Relaxed structures from a DFT study of a free-standing (111) film of 3 cation layers cut from polar orthorhombic (Pca21) HfO2; polar axis c, with 1 × (F⁻ added on the positive face and O replaced by F on the negative face) per 45 Å² cell

They can include metastable forms, forms that only their symmetry keeps from distorting, and reference structures, such as a clean host or a free molecule. Many lattices were held, and may come from another functional. Learned potentials proposed many of the starting structures, and made any amorphous part.

A film (2 F, 12 Hf and 23 O atoms), relaxed in r2SCAN+rVV10:
37
Lattice="7.1084 0 0 3.5377 6.319 0 0 0 22.7" pbc="T T F"
F 6.22 4.524 7.004
O 0.913 0.177 7.719
O 8.744 5.752 7.724
O 3.635 2.557 7.894
Hf 3.489 4.9 8.432
Hf 5.201 1.329 8.622
Hf 1.835 1.678 8.618
O 6.913 2.491 8.579
Hf 7.171 4.604 8.692
O 3.367 0.292 9.277
O 9.013 3.723 9.404
O 5.116 4.519 9.576
O 6.382 0.014 9.865
O 4.668 2.001 10.56
O 1.615 1.429 10.65
O 7.215 4.613 10.952
Hf 3.477 0.45 11.385
Hf 5.357 3.681 11.476
Hf 8.775 3.369 11.606
Hf 7.145 0.256 11.688
O 3.37 4.453 11.74
O 6.932 2.278 12.212
O 5.432 5.754 12.349
O 5.164 0.114 12.481
O 2.911 1.999 12.742
O 8.141 4.039 13.54
O 5.161 3.467 13.557
O 7.226 0.324 13.923
Hf 6.999 2.422 14.394
Hf 5.149 5.29 14.413
Hf 8.863 5.768 14.404
Hf 3.432 2.297 14.646
O 3.324 0.028 14.715
O 3.319 4.428 15.139
O 5.296 1.458 15.188
O 1.589 2.091 15.369
F 6.316 3.982 15.696

A film (2 F, 12 Hf and 23 O atoms), relaxed in r2SCAN+rVV10:
37
Lattice="7.1084 0 0 3.5377 6.319 0 0 0 22.5" pbc="T T F"
F 8.32 3.297 6.981
O 0.971 0.102 7.494
O 8.709 5.776 7.571
O 3.661 2.59 7.759
Hf 1.762 1.738 8.326
Hf 3.447 4.89 8.276
Hf 5.117 1.331 8.504
O 6.786 2.494 8.605
Hf 7.29 4.534 8.608
O 3.336 0.257 9.082
O 5.142 4.487 9.324
O 9.048 3.742 9.359
O 9.917 6.312 9.687
O 1.588 1.429 10.434
O 4.591 1.998 10.425
O 7.213 4.611 10.754
Hf 3.425 0.444 11.188
Hf 5.343 3.676 11.276
Hf 7.131 0.261 11.506
Hf 8.779 3.337 11.461
O 3.372 4.447 11.577
O 6.906 2.277 12.026
O 5.414 5.737 12.157
O 5.134 0.104 12.289
O 2.858 1.976 12.582
O 5.139 3.447 13.364
O 8.099 4.035 13.368
O 7.207 0.321 13.738
Hf 6.968 2.412 14.219
Hf 5.12 5.269 14.224
Hf 8.833 5.766 14.209
O 3.291 0.016 14.539
Hf 3.4 2.282 14.479
O 3.292 4.417 14.944
O 5.268 1.446 15.01
O 1.558 2.093 15.203
F 6.267 3.967 15.519
